Relaxed structures: I4/mmm OsAl2(110) on F-43m GaAs(110)

5 cells of OsAl2(110) on 4 of GaAs(110), with [001] along [1-10]; the film is strained by +1.5% and −3.6% in the plane and +1.1% along its normal. The learned potential PET-MAD placed the film on the substrate, for up to three pairs of terminations. DFT then relaxed up to 6 Å on each side of the interface, with the rest of the substrate held and the rest of the film rigid, and the same atoms of each slab alone.

The interface (100 Al, 48 As, 48 Ga and 50 Os atoms), relaxed in r2SCAN+rVV10:
246
Lattice="-7.9899 0 0 -3.9949 -11.2994 0 0 0 60.48" pbc="T T F"
As -7.998 -10.071 7.833
As -4.003 -10.071 7.833
As -7.998 -4.421 7.833
As -4.003 -4.421 7.833
Ga -9.995 -8.879 8.502
Ga -6 -8.879 8.502
Ga -6 -3.229 8.502
Ga -2.005 -3.229 8.502
Ga -7.991 -11.285 9.986
Ga -3.996 -11.285 9.986
Ga -7.991 -5.635 9.986
Ga -3.996 -5.635 9.986
As -9.99 -7.053 10.086
As -5.995 -7.053 10.086
As -5.995 -1.403 10.086
As -2 -1.403 10.086
As -7.991 -9.912 12.052
As -3.996 -9.912 12.052
Ga -9.988 -8.489 12.084
Ga -5.992 -8.489 12.084
As -7.991 -4.263 12.052
As -3.996 -4.263 12.052
Ga -5.992 -2.839 12.084
Ga -1.998 -2.839 12.084
As -9.987 -7.062 14.066
As -5.992 -7.062 14.066
Ga -7.99 -5.65 14.066
Ga -3.995 -5.65 14.066
As -5.992 -1.412 14.066
As -1.998 -1.412 14.066
Ga -3.995 0 14.066
Ga 0 0 14.066
As -7.99 -9.887 16.063
As -3.995 -9.887 16.063
Ga -9.987 -8.475 16.063
Ga -5.992 -8.475 16.063
As -7.99 -4.237 16.063
As -3.995 -4.237 16.063
Ga -5.992 -2.825 16.063
Ga -1.998 -2.825 16.063
As -9.987 -7.062 18.061
As -5.992 -7.062 18.061
Ga -7.99 -5.65 18.061
Ga -3.995 -5.65 18.061
As -5.992 -1.412 18.061
As -1.998 -1.412 18.061
Ga -3.995 0 18.061
Ga 0 0 18.061
As -7.99 -9.887 20.058
As -3.995 -9.887 20.058
Ga -9.987 -8.475 20.058
Ga -5.992 -8.475 20.058
As -7.99 -4.237 20.058
As -3.995 -4.237 20.058
Ga -5.992 -2.825 20.058
Ga -1.998 -2.825 20.058
As -9.987 -7.062 22.056
As -5.992 -7.062 22.056
Ga -7.99 -5.65 22.056
Ga -3.995 -5.65 22.056
As -5.992 -1.412 22.056
As -1.998 -1.412 22.056
Ga -3.995 0 22.056
Ga 0 0 22.056
As -7.99 -9.887 24.053
As -3.995 -9.887 24.053
Ga -9.987 -8.475 24.053
Ga -5.992 -8.475 24.053
As -7.99 -4.237 24.053
As -3.995 -4.237 24.053
Ga -5.992 -2.825 24.053
Ga -1.998 -2.825 24.053
As -9.961 -6.957 25.963
Ga -7.972 -0.104 25.965
Ga -3.972 -0.054 26.034
As -6.008 -7.031 26.077
Ga -7.976 -5.57 26.108
Ga -4.003 -5.614 26.067
As -5.981 -1.49 26.085
As -1.975 -1.46 26.078
As -3.976 -9.837 27.778
Ga -9.968 -8.531 27.753
As -8 -9.907 27.995
Ga -5.995 -8.517 28.042
As -3.959 -4.151 28.052
Ga -6.083 -2.931 28.104
Ga -1.982 -2.709 28.213
As -8.097 -4.341 28.266
As -10.277 -7.522 29.924
As -5.756 -6.993 29.936
Ga -11.438 -10.582 29.986
Ga -8.052 -6.18 30.007
As -6.175 -1.436 30.015
As -1.698 -0.847 29.991
Ga -4.04 -0.019 29.976
Ga -3.519 -5.336 30.099
Al -5.617 -9.024 32.044
Os -10.901 -9.05 32.118
Al -1.613 -2.349 32.072
Al -8.207 -9.037 32.168
Al -8.199 -4.454 32.21
Al -9.58 -11.283 32.295
Os -6.917 -11.275 32.273
Os -6.923 -6.764 32.301
Al -4.253 -6.786 32.327
Al -9.575 -6.705 32.316
Al -5.614 -4.488 32.255
Os -6.843 -2.25 32.329
Al -4.207 -2.287 32.27
Os -2.972 -4.524 32.362
Al -0.279 -0.051 32.379
Al -4.235 -9.031 34.433
Os -10.901 -11.269 34.519
Al -9.602 -9.039 34.469
Os -6.911 -9.045 34.479
Al -5.62 -6.773 34.548
Os -2.916 -6.802 34.524
Os -6.926 -4.523 34.533
Al -4.231 -4.515 34.537
Al -1.602 -4.519 34.52
Al -8.24 -2.252 34.477
Al -5.603 -2.261 34.529
Os -2.9 -2.251 34.531
Al -4.212 -0.013 34.531
Al -5.62 -11.293 34.566
Al -8.218 -6.788 34.551
Os -10.907 -9.039 36.748
Al -8.221 -9.038 36.747
Al -5.595 -9.04 36.742
Al -9.596 -11.295 36.773
Os -6.912 -11.291 36.771
Al -4.218 -11.293 36.778
Al -9.602 -6.784 36.777
Os -6.912 -6.783 36.77
Al -4.223 -6.781 36.773
Al -8.224 -4.517 36.768
Al -5.605 -4.515 36.769
Os -2.914 -4.523 36.772
Os -6.913 -2.252 36.764
Al -4.22 -2.259 36.761
Al -1.599 -2.257 36.758
Os -10.907 -11.297 39.013
Al -8.205 -11.275 39.013
Al -9.609 -9.061 39.013
Os -6.912 -9.038 39.013
Al -4.21 -9.015 39.013
Al -8.205 -6.755 39.013
Al -5.614 -6.801 39.013
Os -2.917 -6.778 39.013
Os -6.912 -4.518 39.013
Al -4.21 -4.495 39.013
Al -1.62 -4.541 39.013
Al -5.615 -2.281 39.013
Os -2.917 -2.258 39.013
Al -8.205 -2.235 39.013
Al -1.62 -0.022 39.013
Os -6.912 -11.297 41.264
Al -4.21 -11.275 41.264
Al -5.614 -9.061 41.264
Os -10.907 -9.038 41.264
Al -8.205 -9.015 41.264
Al -9.609 -6.801 41.264
Os -6.912 -6.778 41.264
Al -4.21 -6.755 41.264
Al -8.205 -4.495 41.264
Al -5.615 -4.541 41.264
Os -2.917 -4.518 41.264
Os -6.912 -2.258 41.264
Al -1.62 -2.281 41.264
Al -4.21 -2.235 41.264
Al -5.615 -0.022 41.264
Os -10.907 -11.297 43.515
Al -8.205 -11.275 43.515
Al -9.609 -9.061 43.514
Os -6.912 -9.038 43.515
Al -4.21 -9.015 43.515
Al -8.205 -6.755 43.515
Al -5.614 -6.801 43.514
Os -2.917 -6.778 43.515
Os -6.912 -4.518 43.515
Al -4.21 -4.495 43.515
Al -1.62 -4.541 43.514
Al -5.615 -2.281 43.514
Os -2.917 -2.258 43.515
Al -8.205 -2.235 43.515
Al -1.62 -0.022 43.514
Os -6.912 -11.297 45.765
Al -4.21 -11.275 45.765
Al -5.614 -9.061 45.765
Os -10.907 -9.038 45.765
Al -8.205 -9.015 45.765
Al -9.609 -6.801 45.765
Os -6.912 -6.778 45.765
Al -4.21 -6.755 45.765
Al -8.205 -4.495 45.765
Al -5.615 -4.541 45.765
Os -2.917 -4.518 45.765
Os -6.912 -2.258 45.765
Al -1.62 -2.281 45.765
Al -4.21 -2.235 45.765
Al -5.615 -0.022 45.765
Os -10.907 -11.297 48.016
Al -8.205 -11.275 48.016
Al -9.609 -9.061 48.016
Os -6.912 -9.038 48.016
Al -4.21 -9.015 48.016
Al -8.205 -6.755 48.016
Al -5.614 -6.801 48.016
Os -2.917 -6.778 48.016
Os -6.912 -4.518 48.016
Al -4.21 -4.495 48.016
Al -1.62 -4.541 48.016
Al -5.615 -2.281 48.016
Os -2.917 -2.258 48.016
Al -8.205 -2.235 48.016
Al -1.62 -0.022 48.016
Os -6.911 -11.297 50.226
Os -10.906 -9.038 50.226
Os -6.911 -6.778 50.226
Os -2.916 -4.518 50.226
Os -6.911 -2.258 50.226
Al -4.215 -11.296 50.306
Al -8.21 -9.036 50.306
Al -5.609 -9.04 50.305
Al -9.604 -6.78 50.305
Al -4.215 -6.776 50.306
Al -8.21 -4.516 50.306
Al -5.609 -4.52 50.305
Al -4.215 -2.256 50.306
Al -1.614 -2.26 50.305
Al -5.609 -0.001 50.305
Os -10.905 -11.298 52.444
Os -6.91 -9.038 52.444
Os -2.915 -6.778 52.444
Os -6.91 -4.518 52.444
Os -2.915 -2.259 52.444
Al -8.215 -11.298 52.641
Al -9.603 -9.04 52.648
Al -4.22 -9.038 52.641
Al -8.215 -6.778 52.641
Al -5.608 -6.78 52.648
Al -4.22 -4.518 52.641
Al -1.613 -4.521 52.648
Al -8.215 -2.258 52.641
Al -5.608 -2.261 52.648
Al -1.613 -0.001 52.648

The strained slab of I4/mmm OsAl2(110) alone (100 Al and 50 Os atoms), relaxed in r2SCAN+rVV10:
150
Lattice="-7.9899 0 0 -3.9949 -11.2994 0 0 0 33.6" pbc="T T F"
Al -9.594 -11.298 6.624
Al -8.211 -9.053 6.625
Al -5.599 -9.038 6.624
Al -9.594 -6.778 6.624
Al -4.216 -6.793 6.625
Al -8.211 -4.533 6.625
Al -5.599 -4.518 6.624
Al -4.216 -2.273 6.625
Al -1.604 -2.258 6.624
Al -0.221 -0.013 6.625
Os -10.9 -9.045 6.778
Os -6.905 -6.785 6.778
Os -2.91 -4.526 6.778
Os -6.905 -2.266 6.778
Os -2.91 -0.006 6.778
Al -9.593 -9.047 8.931
Al -4.216 -9.044 8.931
Al -8.211 -6.784 8.931
Al -5.598 -6.787 8.931
Al -4.216 -4.524 8.931
Al -1.603 -4.527 8.931
Al -8.211 -2.264 8.931
Al -5.598 -2.267 8.931
Al -4.216 -0.004 8.931
Al -1.603 -0.007 8.931
Os -6.904 -9.045 8.961
Os -2.909 -6.785 8.961
Os -6.904 -4.526 8.961
Os -2.909 -2.266 8.961
Os -6.904 -0.006 8.961
Os -10.899 -9.045 11.185
Al -8.213 -9.045 11.183
Al -5.594 -9.046 11.183
Al -9.589 -6.786 11.183
Os -6.904 -6.785 11.185
Al -4.219 -6.785 11.183
Al -8.213 -4.525 11.183
Al -5.594 -4.526 11.183
Os -2.909 -4.526 11.185
Os -6.904 -2.266 11.185
Al -4.218 -2.265 11.183
Al -1.599 -2.266 11.183
Al -5.594 -0.006 11.183
Os -2.909 -0.006 11.185
Al -0.224 -0.005 11.183
Al -8.197 -11.283 13.43
Al -9.602 -9.069 13.43
Os -6.905 -9.045 13.43
Al -4.202 -9.023 13.43
Al -8.197 -6.763 13.43
Al -5.607 -6.809 13.43
Os -2.91 -6.785 13.43
Os -6.905 -4.526 13.43
Al -4.202 -4.503 13.43
Al -1.612 -4.549 13.43
Al -5.607 -2.289 13.43
Os -2.91 -2.266 13.43
Al -8.197 -2.243 13.43
Os -6.905 -0.006 13.43
Al -1.612 -0.029 13.43
Al -4.202 -11.283 15.681
Al -5.607 -9.069 15.68
Os -10.9 -9.045 15.681
Al -8.197 -9.023 15.681
Al -9.602 -6.809 15.68
Os -6.905 -6.785 15.681
Al -4.202 -6.763 15.681
Al -8.197 -4.503 15.681
Al -5.607 -4.549 15.68
Os -2.91 -4.526 15.681
Os -6.905 -2.266 15.681
Al -1.612 -2.289 15.68
Al -4.202 -2.243 15.681
Al -5.607 -0.029 15.68
Os -2.91 -0.006 15.681
Al -8.197 -11.283 17.931
Al -9.602 -9.069 17.931
Os -6.905 -9.045 17.931
Al -4.202 -9.023 17.931
Al -8.197 -6.763 17.931
Al -5.607 -6.809 17.931
Os -2.91 -6.785 17.931
Os -6.905 -4.526 17.931
Al -4.202 -4.503 17.931
Al -1.612 -4.549 17.931
Al -5.607 -2.289 17.931
Os -2.91 -2.266 17.931
Al -8.197 -2.243 17.931
Os -6.905 -0.006 17.931
Al -1.612 -0.029 17.931
Al -4.202 -11.283 20.182
Al -5.607 -9.069 20.182
Os -10.9 -9.045 20.182
Al -8.197 -9.023 20.182
Al -9.602 -6.809 20.182
Os -6.905 -6.785 20.182
Al -4.202 -6.763 20.182
Al -8.197 -4.503 20.182
Al -5.607 -4.549 20.182
Os -2.91 -4.526 20.182
Os -6.905 -2.266 20.182
Al -1.612 -2.289 20.182
Al -4.202 -2.243 20.182
Al -5.607 -0.029 20.182
Os -2.91 -0.006 20.182
Al -8.197 -11.283 22.433
Al -9.602 -9.069 22.433
Os -6.905 -9.045 22.433
Al -4.202 -9.023 22.433
Al -8.197 -6.763 22.433
Al -5.607 -6.809 22.433
Os -2.91 -6.785 22.433
Os -6.905 -4.526 22.433
Al -4.202 -4.503 22.433
Al -1.612 -4.549 22.433
Al -5.607 -2.289 22.433
Os -2.91 -2.266 22.433
Al -8.197 -2.243 22.433
Os -6.905 -0.006 22.433
Al -1.612 -0.029 22.433
Os -10.899 -9.045 24.643
Os -6.904 -6.786 24.643
Os -2.909 -4.526 24.643
Os -6.904 -2.266 24.643
Os -2.909 -0.006 24.643
Al -8.202 -9.044 24.722
Al -5.602 -9.048 24.721
Al -9.597 -6.788 24.721
Al -4.207 -6.784 24.722
Al -8.202 -4.524 24.722
Al -5.602 -4.528 24.721
Al -4.207 -2.264 24.722
Al -1.607 -2.268 24.721
Al -5.602 -0.008 24.721
Al -0.213 -0.004 24.722
Os -6.903 -9.046 26.861
Os -2.908 -6.786 26.861
Os -6.903 -4.526 26.861
Os -2.908 -2.266 26.861
Os -6.903 -0.006 26.861
Al -9.595 -9.048 27.065
Al -4.212 -9.046 27.057
Al -8.207 -6.786 27.057
Al -5.6 -6.788 27.065
Al -4.212 -4.526 27.057
Al -1.605 -4.528 27.065
Al -8.207 -2.266 27.057
Al -5.6 -2.268 27.065
Al -4.212 -0.006 27.057
Al -1.605 -0.008 27.065
